Relaxed structures from a DFT study of the reaction BH2* → BH* + H* (decomposition of an adsorbed fragment; the group's H moves to a surface Si atom that is three or more bonds from its site, and its B atom bonds to a surface Si atom that is two bonds from its site) at the two atoms of one dimer (Si-BH2 and Si-H) on otherwise clean Si(001)-2×1, with one C atom just under the site

They can include metastable forms and reference structures, such as a clean host or a free molecule. Learned potentials proposed many of the starting structures, and made any amorphous part.

A slab (BCH35Si111), relaxed in r2SCAN+rVV10 with the first 64 atoms held:
148
Lattice="15.3748 0 0 0 15.3748 0 0 0 25" pbc="T T F"
H 1.922 0.789 6
H 5.766 0.789 6
H 9.609 0.789 6
H 13.453 0.789 6
H 1.922 3.055 6
H 5.766 3.055 6
H 9.609 3.055 6
H 13.453 3.055 6
H 1.922 4.633 6
H 5.766 4.633 6
H 9.609 4.633 6
H 13.453 4.633 6
H 1.922 6.899 6
H 5.766 6.899 6
H 9.609 6.899 6
H 13.453 6.899 6
H 1.922 8.476 6
H 5.766 8.476 6
H 9.609 8.476 6
H 13.453 8.476 6
H 1.922 10.742 6
H 5.766 10.742 6
H 9.609 10.742 6
H 13.453 10.742 6
H 1.922 12.32 6
H 5.766 12.32 6
H 9.609 12.32 6
H 13.453 12.32 6
H 1.922 14.586 6
H 5.766 14.586 6
H 9.609 14.586 6
H 13.453 14.586 6
Si 1.922 1.922 6.968
Si 5.766 1.922 6.968
Si 9.609 1.922 6.968
Si 13.453 1.922 6.968
Si 1.922 5.766 6.968
Si 5.766 5.766 6.968
Si 9.609 5.766 6.968
Si 13.453 5.766 6.968
Si 1.922 9.609 6.968
Si 5.766 9.609 6.968
Si 9.609 9.609 6.968
Si 13.453 9.609 6.968
Si 1.922 13.453 6.968
Si 5.766 13.453 6.968
Si 9.609 13.453 6.968
Si 13.453 13.453 6.968
Si 0 1.922 8.327
Si 3.844 1.922 8.327
Si 7.687 1.922 8.327
Si 11.531 1.922 8.327
Si 0 5.766 8.327
Si 3.844 5.766 8.327
Si 7.687 5.766 8.327
Si 11.531 5.766 8.327
Si 0 9.609 8.327
Si 3.844 9.609 8.327
Si 7.687 9.609 8.327
Si 11.531 9.609 8.327
Si 0 13.453 8.327
Si 3.844 13.453 8.327
Si 7.687 13.453 8.327
Si 11.531 13.453 8.327
Si 3.895 -0.001 9.677
Si 7.668 0.007 9.692
Si 11.57 0.01 9.705
Si 15.34 0.001 9.691
Si 7.625 3.831 9.655
Si 11.555 3.844 9.684
Si 15.337 3.841 9.676
Si 3.879 3.853 9.688
Si 0.012 7.687 9.683
Si 3.922 7.682 9.678
Si 7.671 7.695 9.661
Si 11.597 7.681 9.682
Si 3.857 11.532 9.687
Si 7.627 11.53 9.691
Si 11.526 11.525 9.705
Si 15.297 11.53 9.687
Si 1.939 0.002 10.936
Si 9.568 3.84 10.913
Si 1.914 3.861 10.943
Si 1.983 7.684 10.949
Si 9.628 7.687 10.923
Si 1.881 11.535 10.935
Si 9.616 0.026 10.995
Si 9.561 11.507 10.992
Si 13.449 3.827 11.116
Si 5.773 3.862 11.134
Si 5.814 7.688 11.123
Si 13.502 7.695 11.113
Si 5.736 11.53 11.142
Si 5.781 15.369 11.128
Si 13.46 0.002 11.163
Si 13.408 11.522 11.159
Si 9.415 5.755 12.205
Si 1.917 1.929 12.25
Si 9.547 1.984 12.33
Si 2.045 5.769 12.295
Si 1.914 9.616 12.262
Si 9.528 9.562 12.309
Si 1.902 13.457 12.263
Si 9.583 13.453 12.294
Si 5.736 1.923 12.51
Si 6.092 5.781 12.522
Si 13.532 5.759 12.475
Si 5.757 9.604 12.534
Si 5.742 13.455 12.544
Si 13.453 1.938 12.574
Si 13.441 9.581 12.563
Si 13.43 13.45 12.573
C 7.871 5.785 13.306
Si 11.438 5.782 13.592
Si 3.729 1.824 13.772
Si 0.126 2.043 13.805
Si 7.674 2.179 13.848
Si 0.175 5.655 13.791
Si 3.965 5.874 13.808
Si 7.73 9.434 13.841
Si 3.737 9.511 13.785
Si 11.381 9.471 13.789
Si 0.108 9.7 13.807
Si 0.094 13.344 13.812
Si 7.76 13.381 13.809
Si 11.387 13.537 13.823
Si 3.716 13.568 13.795
Si 11.41 1.845 13.853
Si 0.994 0.001 14.531
Si 2.944 3.891 14.514
Si 10.525 3.9 14.484
Si 1.043 7.68 14.529
Si 2.843 11.532 14.532
Si 10.505 11.49 14.546
Si 8.598 0.12 14.565
Si 8.147 4.448 14.715
Si 8.173 7.146 14.718
Si 10.573 7.523 14.894
Si 8.297 11.427 15.098
Si 10.822 0.011 15.224
Si 3.277 7.681 15.233
Si 3.219 0.016 15.251
Si 0.709 3.857 15.258
Si 0.618 11.523 15.262
H 6.313 5.754 15.987
B 7.521 5.79 16.141
H 11.048 7.46 16.306
H 7.909 5.78 17.272

A slab (BCH35Si111), relaxed in r2SCAN+rVV10 with the first 64 atoms held:
148
Lattice="15.3748 0 0 0 15.3748 0 0 0 25" pbc="T T F"
H 1.922 0.789 6
H 5.766 0.789 6
H 9.609 0.789 6
H 13.453 0.789 6
H 1.922 3.055 6
H 5.766 3.055 6
H 9.609 3.055 6
H 13.453 3.055 6
H 1.922 4.633 6
H 5.766 4.633 6
H 9.609 4.633 6
H 13.453 4.633 6
H 1.922 6.899 6
H 5.766 6.899 6
H 9.609 6.899 6
H 13.453 6.899 6
H 1.922 8.476 6
H 5.766 8.476 6
H 9.609 8.476 6
H 13.453 8.476 6
H 1.922 10.742 6
H 5.766 10.742 6
H 9.609 10.742 6
H 13.453 10.742 6
H 1.922 12.32 6
H 5.766 12.32 6
H 9.609 12.32 6
H 13.453 12.32 6
H 1.922 14.586 6
H 5.766 14.586 6
H 9.609 14.586 6
H 13.453 14.586 6
Si 1.922 1.922 6.968
Si 5.766 1.922 6.968
Si 9.609 1.922 6.968
Si 13.453 1.922 6.968
Si 1.922 5.766 6.968
Si 5.766 5.766 6.968
Si 9.609 5.766 6.968
Si 13.453 5.766 6.968
Si 1.922 9.609 6.968
Si 5.766 9.609 6.968
Si 9.609 9.609 6.968
Si 13.453 9.609 6.968
Si 1.922 13.453 6.968
Si 5.766 13.453 6.968
Si 9.609 13.453 6.968
Si 13.453 13.453 6.968
Si 0 1.922 8.327
Si 3.844 1.922 8.327
Si 7.687 1.922 8.327
Si 11.531 1.922 8.327
Si 0 5.766 8.327
Si 3.844 5.766 8.327
Si 7.687 5.766 8.327
Si 11.531 5.766 8.327
Si 0 9.609 8.327
Si 3.844 9.609 8.327
Si 7.687 9.609 8.327
Si 11.531 9.609 8.327
Si 0 13.453 8.327
Si 3.844 13.453 8.327
Si 7.687 13.453 8.327
Si 11.531 13.453 8.327
Si 7.659 7.698 9.648
Si 3.886 0.001 9.677
Si 7.647 0.001 9.68
Si 11.546 0.005 9.711
Si 15.327 0 9.697
Si 7.649 3.831 9.659
Si 11.579 3.847 9.668
Si 15.349 3.845 9.673
Si 3.894 3.851 9.693
Si 3.914 7.679 9.678
Si 11.585 7.687 9.687
Si 15.367 7.687 9.695
Si 3.866 11.532 9.693
Si 7.642 11.532 9.694
Si 11.543 11.523 9.699
Si 15.305 11.528 9.686
Si 1.931 0.001 10.938
Si 9.61 3.846 10.899
Si 1.925 3.856 10.944
Si 1.973 7.683 10.948
Si 9.6 7.692 10.909
Si 1.887 11.534 10.939
Si 9.574 0.019 10.987
Si 9.586 11.518 10.987
Si 5.77 0.001 11.128
Si 5.796 3.847 11.139
Si 13.463 3.841 11.107
Si 5.813 7.675 11.117
Si 13.477 7.699 11.142
Si 13.437 0.004 11.172
Si 5.756 11.536 11.151
Si 13.422 11.515 11.159
Si 9.476 5.763 12.183
Si 1.919 1.927 12.257
Si 9.542 1.974 12.28
Si 2.045 5.766 12.291
Si 1.91 9.612 12.264
Si 9.568 9.57 12.293
Si 1.903 13.456 12.268
Si 9.574 13.456 12.304
Si 5.762 1.918 12.536
Si 6.123 5.766 12.516
Si 13.5 5.755 12.5
Si 5.745 9.59 12.523
Si 13.447 1.956 12.558
Si 13.414 9.592 12.594
Si 13.427 13.439 12.573
Si 5.748 13.469 12.553
C 7.923 5.753 13.292
Si 11.391 5.764 13.62
Si 3.737 1.816 13.775
Si 7.756 2.041 13.823
Si 11.377 2.022 13.777
Si 0.115 2.05 13.802
Si 0.168 5.656 13.789
Si 3.972 5.864 13.798
Si 7.723 9.383 13.822
Si 3.735 9.503 13.786
Si 11.333 9.598 13.829
Si 0.103 9.703 13.813
Si 0.091 13.341 13.812
Si 11.39 13.347 13.832
Si 3.719 13.573 13.798
Si 7.759 13.556 13.83
Si 0.975 0.005 14.528
Si 10.492 0.014 14.546
Si 2.946 3.882 14.509
Si 1.035 7.679 14.531
Si 2.86 11.533 14.534
Si 8.209 4.35 14.642
Si 8.618 11.453 14.579
Si 8.258 7.124 14.653
Si 10.626 3.979 14.893
Si 10.675 7.57 14.887
Si 8.287 0.105 15.171
Si 3.276 7.67 15.226
Si 10.832 11.478 15.189
Si 3.2 0.016 15.253
Si 0.714 3.859 15.254
Si 0.637 11.523 15.26
B 7.928 5.739 16.095
H 11.022 4.017 16.33
H 11.047 7.479 16.33
H 7.808 5.739 17.277

A slab (BCH35Si111), relaxed in r2SCAN+rVV10 with the first 64 atoms held:
148
Lattice="15.3748 0 0 0 15.3748 0 0 0 25" pbc="T T F"
H 1.922 0.789 6
H 5.766 0.789 6
H 9.609 0.789 6
H 13.453 0.789 6
H 1.922 3.055 6
H 5.766 3.055 6
H 9.609 3.055 6
H 13.453 3.055 6
H 1.922 4.633 6
H 5.766 4.633 6
H 9.609 4.633 6
H 13.453 4.633 6
H 1.922 6.899 6
H 5.766 6.899 6
H 9.609 6.899 6
H 13.453 6.899 6
H 1.922 8.476 6
H 5.766 8.476 6
H 9.609 8.476 6
H 13.453 8.476 6
H 1.922 10.742 6
H 5.766 10.742 6
H 9.609 10.742 6
H 13.453 10.742 6
H 1.922 12.32 6
H 5.766 12.32 6
H 9.609 12.32 6
H 13.453 12.32 6
H 1.922 14.586 6
H 5.766 14.586 6
H 9.609 14.586 6
H 13.453 14.586 6
Si 1.922 1.922 6.968
Si 5.766 1.922 6.968
Si 9.609 1.922 6.968
Si 13.453 1.922 6.968
Si 1.922 5.766 6.968
Si 5.766 5.766 6.968
Si 9.609 5.766 6.968
Si 13.453 5.766 6.968
Si 1.922 9.609 6.968
Si 5.766 9.609 6.968
Si 9.609 9.609 6.968
Si 13.453 9.609 6.968
Si 1.922 13.453 6.968
Si 5.766 13.453 6.968
Si 9.609 13.453 6.968
Si 13.453 13.453 6.968
Si 0 1.922 8.327
Si 3.844 1.922 8.327
Si 7.687 1.922 8.327
Si 11.531 1.922 8.327
Si 0 5.766 8.327
Si 3.844 5.766 8.327
Si 7.687 5.766 8.327
Si 11.531 5.766 8.327
Si 0 9.609 8.327
Si 3.844 9.609 8.327
Si 7.687 9.609 8.327
Si 11.531 9.609 8.327
Si 0 13.453 8.327
Si 3.844 13.453 8.327
Si 7.687 13.453 8.327
Si 11.531 13.453 8.327
Si 3.895 -0.001 9.682
Si 7.663 -0.001 9.686
Si 11.563 0.007 9.707
Si 15.332 0.003 9.695
Si 7.638 3.833 9.655
Si 11.564 3.844 9.678
Si 15.334 3.844 9.68
Si 3.883 3.852 9.691
Si 0.007 7.685 9.688
Si 3.925 7.681 9.68
Si 7.67 7.701 9.653
Si 11.601 7.684 9.677
Si 3.858 11.531 9.688
Si 7.626 11.53 9.689
Si 11.527 11.525 9.703
Si 15.298 11.53 9.686
Si 1.935 0.003 10.937
Si 9.584 3.838 10.907
Si 1.915 3.857 10.944
Si 1.983 7.683 10.949
Si 9.626 7.684 10.9
Si 1.882 11.535 10.937
Si 9.6 0.014 10.988
Si 9.559 11.512 10.988
Si 13.446 3.83 11.124
Si 5.786 3.855 11.132
Si 5.823 7.684 11.125
Si 13.494 7.688 11.124
Si 5.739 11.53 11.146
Si 5.786 15.369 11.136
Si 13.449 0.014 11.172
Si 13.409 11.526 11.157
Si 9.476 5.765 12.183
Si 1.909 1.927 12.258
Si 9.569 1.961 12.292
Si 2.044 5.766 12.293
Si 1.918 9.614 12.263
Si 9.541 9.556 12.279
Si 1.898 13.457 12.264
Si 9.573 13.45 12.304
Si 5.748 1.926 12.523
Si 6.123 5.772 12.517
Si 13.5 5.758 12.5
Si 5.759 9.599 12.539
Si 13.415 1.949 12.591
Si 13.446 9.586 12.558
Si 5.747 13.452 12.556
Si 13.426 13.452 12.572
C 7.923 5.778 13.292
Si 11.391 5.761 13.619
Si 3.73 1.821 13.773
Si 11.334 1.936 13.828
Si 0.104 2.047 13.806
Si 7.726 2.137 13.821
Si 0.166 5.656 13.791
Si 3.972 5.867 13.801
Si 3.74 9.511 13.79
Si 7.756 9.48 13.825
Si 11.377 9.514 13.776
Si 0.112 9.701 13.81
Si 0.089 13.348 13.812
Si 7.759 13.352 13.834
Si 3.713 13.57 13.795
Si 11.389 13.554 13.833
Si 0.98 0.008 14.532
Si 2.942 3.887 14.511
Si 1.038 7.676 14.531
Si 2.847 11.534 14.535
Si 8.633 0.073 14.581
Si 8.217 7.177 14.644
Si 10.485 11.517 14.551
Si 8.249 4.403 14.652
Si 10.668 3.961 14.891
Si 10.635 7.552 14.889
Si 10.847 0.052 15.192
Si 3.277 7.675 15.227
Si 8.28 11.421 15.167
Si 3.207 0.015 15.251
Si 0.71 3.858 15.254
Si 0.622 11.526 15.261
B 7.927 5.787 16.096
H 11.041 4.053 16.334
H 11.031 7.516 16.326
H 7.804 5.789 17.277

A slab (BCH35Si111), relaxed in r2SCAN+rVV10 with the first 64 atoms held:
148
Lattice="15.3748 0 0 0 15.3748 0 0 0 25" pbc="T T F"
H 1.922 0.789 6
H 5.766 0.789 6
H 9.609 0.789 6
H 13.453 0.789 6
H 1.922 3.055 6
H 5.766 3.055 6
H 9.609 3.055 6
H 13.453 3.055 6
H 1.922 4.633 6
H 5.766 4.633 6
H 9.609 4.633 6
H 13.453 4.633 6
H 1.922 6.899 6
H 5.766 6.899 6
H 9.609 6.899 6
H 13.453 6.899 6
H 1.922 8.476 6
H 5.766 8.476 6
H 9.609 8.476 6
H 13.453 8.476 6
H 1.922 10.742 6
H 5.766 10.742 6
H 9.609 10.742 6
H 13.453 10.742 6
H 1.922 12.32 6
H 5.766 12.32 6
H 9.609 12.32 6
H 13.453 12.32 6
H 1.922 14.586 6
H 5.766 14.586 6
H 9.609 14.586 6
H 13.453 14.586 6
Si 1.922 1.922 6.968
Si 5.766 1.922 6.968
Si 9.609 1.922 6.968
Si 13.453 1.922 6.968
Si 1.922 5.766 6.968
Si 5.766 5.766 6.968
Si 9.609 5.766 6.968
Si 13.453 5.766 6.968
Si 1.922 9.609 6.968
Si 5.766 9.609 6.968
Si 9.609 9.609 6.968
Si 13.453 9.609 6.968
Si 1.922 13.453 6.968
Si 5.766 13.453 6.968
Si 9.609 13.453 6.968
Si 13.453 13.453 6.968
Si 0 1.922 8.327
Si 3.844 1.922 8.327
Si 7.687 1.922 8.327
Si 11.531 1.922 8.327
Si 0 5.766 8.327
Si 3.844 5.766 8.327
Si 7.687 5.766 8.327
Si 11.531 5.766 8.327
Si 0 9.609 8.327
Si 3.844 9.609 8.327
Si 7.687 9.609 8.327
Si 11.531 9.609 8.327
Si 0 13.453 8.327
Si 3.844 13.453 8.327
Si 7.687 13.453 8.327
Si 11.531 13.453 8.327
Si 7.666 7.699 9.649
Si 3.892 0.001 9.674
Si 7.674 0.002 9.697
Si 11.546 0.006 9.724
Si 15.334 0.002 9.692
Si 7.642 3.833 9.657
Si 11.565 3.844 9.678
Si 15.343 3.842 9.674
Si 3.886 3.852 9.688
Si 0.008 7.688 9.682
Si 3.917 7.681 9.673
Si 11.585 7.686 9.688
Si 3.861 11.529 9.688
Si 7.637 11.53 9.692
Si 11.532 11.524 9.703
Si 15.303 11.53 9.684
Si 1.936 0.001 10.934
Si 9.589 3.845 10.913
Si 1.921 3.857 10.943
Si 1.98 7.684 10.947
Si 9.608 7.7 10.925
Si 1.886 11.535 10.936
Si 9.597 0.008 11.048
Si 9.573 11.506 10.995
Si 13.455 3.827 11.111
Si 5.785 3.855 11.13
Si 5.812 7.685 11.108
Si 13.497 7.7 11.113
Si 5.746 11.526 11.14
Si 5.78 15.37 11.119
Si 13.453 0.003 11.167
Si 13.418 11.523 11.152
Si 9.453 5.766 12.182
Si 1.919 1.926 12.252
Si 9.551 1.995 12.331
Si 2.05 5.768 12.287
Si 1.918 9.614 12.261
Si 9.541 9.572 12.304
Si 9.589 13.416 12.34
Si 1.907 13.457 12.264
Si 5.741 1.919 12.511
Si 6.104 5.781 12.504
Si 13.541 5.763 12.464
Si 5.755 9.587 12.525
Si 5.738 13.459 12.531
Si 13.456 1.946 12.57
Si 13.445 9.589 12.557
Si 13.438 13.444 12.568
C 7.894 5.789 13.281
Si 11.445 5.811 13.566
Si 3.734 1.818 13.771
Si 11.402 1.877 13.823
Si 0.126 2.046 13.806
Si 7.695 2.125 13.834
Si 0.18 5.656 13.787
Si 3.969 5.87 13.796
Si 7.735 9.426 13.83
Si 3.742 9.505 13.783
Si 11.376 9.56 13.763
Si 0.111 9.704 13.806
Si 0.1 13.343 13.808
Si 7.738 13.4 13.809
Si 11.412 13.458 13.83
Si 3.722 13.568 13.792
Si 0.99 0.002 14.529
Si 8.614 0.081 14.521
Si 2.948 3.885 14.505
Si 10.58 3.94 14.505
Si 1.042 7.681 14.525
Si 2.859 11.53 14.531
Si 8.222 4.408 14.619
Si 8.232 7.16 14.637
Si 10.647 7.56 14.867
Si 10.74 11.486 14.865
Si 8.382 11.412 15.005
Si 10.823 0 15.12
Si 3.215 0.013 15.25
Si 3.279 7.675 15.227
Si 0.717 3.859 15.256
Si 0.635 11.524 15.258
B 8.051 5.778 16.096
H 11.048 7.473 16.303
H 7.876 11.472 16.405
H 8.047 5.766 17.284

A slab (BCH35Si111), relaxed in r2SCAN+rVV10 with the first 64 atoms held:
148
Lattice="15.3748 0 0 0 15.3748 0 0 0 25" pbc="T T F"
H 1.922 0.789 6
H 5.766 0.789 6
H 9.609 0.789 6
H 13.453 0.789 6
H 1.922 3.055 6
H 5.766 3.055 6
H 9.609 3.055 6
H 13.453 3.055 6
H 1.922 4.633 6
H 5.766 4.633 6
H 9.609 4.633 6
H 13.453 4.633 6
H 1.922 6.899 6
H 5.766 6.899 6
H 9.609 6.899 6
H 13.453 6.899 6
H 1.922 8.476 6
H 5.766 8.476 6
H 9.609 8.476 6
H 13.453 8.476 6
H 1.922 10.742 6
H 5.766 10.742 6
H 9.609 10.742 6
H 13.453 10.742 6
H 1.922 12.32 6
H 5.766 12.32 6
H 9.609 12.32 6
H 13.453 12.32 6
H 1.922 14.586 6
H 5.766 14.586 6
H 9.609 14.586 6
H 13.453 14.586 6
Si 1.922 1.922 6.968
Si 5.766 1.922 6.968
Si 9.609 1.922 6.968
Si 13.453 1.922 6.968
Si 1.922 5.766 6.968
Si 5.766 5.766 6.968
Si 9.609 5.766 6.968
Si 13.453 5.766 6.968
Si 1.922 9.609 6.968
Si 5.766 9.609 6.968
Si 9.609 9.609 6.968
Si 13.453 9.609 6.968
Si 1.922 13.453 6.968
Si 5.766 13.453 6.968
Si 9.609 13.453 6.968
Si 13.453 13.453 6.968
Si 0 1.922 8.327
Si 3.844 1.922 8.327
Si 7.687 1.922 8.327
Si 11.531 1.922 8.327
Si 0 5.766 8.327
Si 3.844 5.766 8.327
Si 7.687 5.766 8.327
Si 11.531 5.766 8.327
Si 0 9.609 8.327
Si 3.844 9.609 8.327
Si 7.687 9.609 8.327
Si 11.531 9.609 8.327
Si 0 13.453 8.327
Si 3.844 13.453 8.327
Si 7.687 13.453 8.327
Si 11.531 13.453 8.327
Si 7.666 7.699 9.648
Si 3.891 0.001 9.674
Si 7.673 0.001 9.696
Si 11.544 0.006 9.725
Si 15.334 0.002 9.692
Si 7.643 3.833 9.657
Si 11.564 3.844 9.679
Si 15.342 3.842 9.675
Si 3.887 3.852 9.688
Si 0.009 7.687 9.681
Si 3.917 7.681 9.673
Si 11.585 7.686 9.688
Si 3.861 11.529 9.687
Si 7.637 11.53 9.691
Si 11.532 11.524 9.702
Si 15.303 11.53 9.684
Si 1.935 0.002 10.934
Si 9.59 3.845 10.916
Si 1.921 3.857 10.943
Si 1.98 7.684 10.947
Si 9.608 7.7 10.925
Si 1.886 11.535 10.936
Si 9.573 11.503 10.994
Si 9.594 0.007 11.051
Si 13.455 3.827 11.112
Si 5.786 3.855 11.13
Si 5.812 7.683 11.107
Si 13.499 7.698 11.111
Si 5.745 11.525 11.139
Si 5.779 15.37 11.117
Si 13.453 0.006 11.166
Si 13.417 11.524 11.151
Si 9.459 5.766 12.183
Si 1.917 1.927 12.253
Si 9.548 1.994 12.332
Si 2.051 5.768 12.288
Si 1.919 9.614 12.261
Si 9.539 9.572 12.305
Si 9.584 13.412 12.34
Si 1.906 13.457 12.262
Si 5.742 1.918 12.51
Si 6.107 5.78 12.504
Si 13.541 5.762 12.465
Si 5.755 9.586 12.524
Si 5.735 13.459 12.528
Si 13.451 1.947 12.572
Si 13.451 9.588 12.552
Si 13.441 13.446 12.565
C 7.898 5.791 13.279
Si 11.445 5.81 13.566
Si 3.734 1.817 13.77
Si 11.393 1.88 13.821
Si 0.123 2.048 13.808
Si 7.694 2.12 13.834
Si 0.181 5.655 13.787
Si 3.972 5.87 13.796
Si 7.733 9.42 13.831
Si 3.742 9.504 13.783
Si 11.384 9.544 13.759
Si 0.114 9.704 13.806
Si 0.1 13.344 13.808
Si 7.732 13.401 13.808
Si 11.416 13.483 13.828
Si 3.72 13.569 13.79
Si 0.989 0.004 14.528
Si 8.618 0.079 14.509
Si 2.951 3.885 14.505
Si 10.58 3.943 14.513
Si 1.044 7.68 14.525
Si 2.859 11.53 14.529
Si 8.226 4.405 14.613
Si 8.234 7.155 14.639
Si 10.713 11.492 14.785
Si 10.647 7.556 14.87
Si 8.364 11.411 14.998
Si 10.824 0.009 15.138
Si 3.214 0.013 15.249
Si 3.281 7.674 15.227
Si 0.721 3.86 15.257
Si 0.636 11.525 15.258
B 8.054 5.767 16.096
H 11.049 7.478 16.305
H 7.896 11.471 16.411
H 8.042 5.754 17.283

A slab (BCH35Si111), relaxed in r2SCAN+rVV10 with the first 64 atoms held:
148
Lattice="15.3748 0 0 0 15.3748 0 0 0 25" pbc="T T F"
H 1.922 0.789 6
H 5.766 0.789 6
H 9.609 0.789 6
H 13.453 0.789 6
H 1.922 3.055 6
H 5.766 3.055 6
H 9.609 3.055 6
H 13.453 3.055 6
H 1.922 4.633 6
H 5.766 4.633 6
H 9.609 4.633 6
H 13.453 4.633 6
H 1.922 6.899 6
H 5.766 6.899 6
H 9.609 6.899 6
H 13.453 6.899 6
H 1.922 8.476 6
H 5.766 8.476 6
H 9.609 8.476 6
H 13.453 8.476 6
H 1.922 10.742 6
H 5.766 10.742 6
H 9.609 10.742 6
H 13.453 10.742 6
H 1.922 12.32 6
H 5.766 12.32 6
H 9.609 12.32 6
H 13.453 12.32 6
H 1.922 14.586 6
H 5.766 14.586 6
H 9.609 14.586 6
H 13.453 14.586 6
Si 1.922 1.922 6.968
Si 5.766 1.922 6.968
Si 9.609 1.922 6.968
Si 13.453 1.922 6.968
Si 1.922 5.766 6.968
Si 5.766 5.766 6.968
Si 9.609 5.766 6.968
Si 13.453 5.766 6.968
Si 1.922 9.609 6.968
Si 5.766 9.609 6.968
Si 9.609 9.609 6.968
Si 13.453 9.609 6.968
Si 1.922 13.453 6.968
Si 5.766 13.453 6.968
Si 9.609 13.453 6.968
Si 13.453 13.453 6.968
Si 0 1.922 8.327
Si 3.844 1.922 8.327
Si 7.687 1.922 8.327
Si 11.531 1.922 8.327
Si 0 5.766 8.327
Si 3.844 5.766 8.327
Si 7.687 5.766 8.327
Si 11.531 5.766 8.327
Si 0 9.609 8.327
Si 3.844 9.609 8.327
Si 7.687 9.609 8.327
Si 11.531 9.609 8.327
Si 0 13.453 8.327
Si 3.844 13.453 8.327
Si 7.687 13.453 8.327
Si 11.531 13.453 8.327
Si 3.892 0.001 9.678
Si 7.667 0 9.691
Si 11.552 0.005 9.716
Si 15.331 0.002 9.695
Si 7.642 3.833 9.656
Si 11.566 3.844 9.677
Si 15.339 3.843 9.677
Si 3.886 3.852 9.691
Si 0.002 7.686 9.688
Si 3.918 7.68 9.676
Si 7.668 7.701 9.653
Si 11.589 7.686 9.686
Si 3.859 11.53 9.688
Si 7.631 11.53 9.686
Si 11.535 11.524 9.699
Si 15.301 11.53 9.684
Si 1.935 0.003 10.935
Si 9.59 3.842 10.91
Si 1.918 3.857 10.944
Si 1.979 7.683 10.947
Si 9.614 7.697 10.92
Si 1.884 11.535 10.937
Si 9.594 0.007 11.018
Si 9.569 11.509 10.978
Si 5.782 -0.001 11.126
Si 13.453 3.831 11.118
Si 5.789 3.857 11.132
Si 5.815 7.681 11.114
Si 13.49 7.692 11.125
Si 5.743 11.529 11.139
Si 13.449 0.008 11.172
Si 13.416 11.522 11.154
Si 9.471 5.764 12.187
Si 1.917 1.927 12.256
Si 9.57 1.976 12.311
Si 2.046 5.767 12.291
Si 1.916 9.613 12.262
Si 9.55 9.576 12.29
Si 9.591 13.427 12.31
Si 1.905 13.458 12.264
Si 5.75 1.926 12.522
Si 6.119 5.776 12.513
Si 13.507 5.757 12.492
Si 5.752 9.592 12.525
Si 5.739 13.458 12.537
Si 13.436 1.95 12.58
Si 13.439 9.587 12.562
Si 13.432 13.445 12.57
C 7.914 5.784 13.289
Si 11.405 5.76 13.61
Si 3.735 1.819 13.774
Si 11.37 1.94 13.821
Si 0.116 2.047 13.806
Si 7.723 2.142 13.829
Si 0.169 5.655 13.789
Si 3.972 5.868 13.798
Si 7.741 9.436 13.814
Si 3.74 9.506 13.785
Si 11.369 9.553 13.775
Si 0.109 9.701 13.808
Si 0.096 13.344 13.809
Si 7.75 13.395 13.804
Si 11.396 13.471 13.824
Si 3.719 13.57 13.795
Si 0.985 0.005 14.53
Si 2.947 3.886 14.509
Si 1.038 7.677 14.529
Si 2.856 11.531 14.532
Si 8.639 0.085 14.562
Si 8.252 4.408 14.644
Si 8.241 7.171 14.639
Si 10.653 3.96 14.829
Si 10.665 7.564 14.871
Si 10.759 11.49 14.926
Si 8.373 11.416 15.019
Si 10.851 0.023 15.092
Si 3.278 7.673 15.227
Si 3.212 0.014 15.253
Si 0.716 3.858 15.254
Si 0.632 11.524 15.257
B 7.954 5.79 16.095
H 11.047 7.507 16.312
H 7.855 11.468 16.416
H 7.837 5.789 17.277
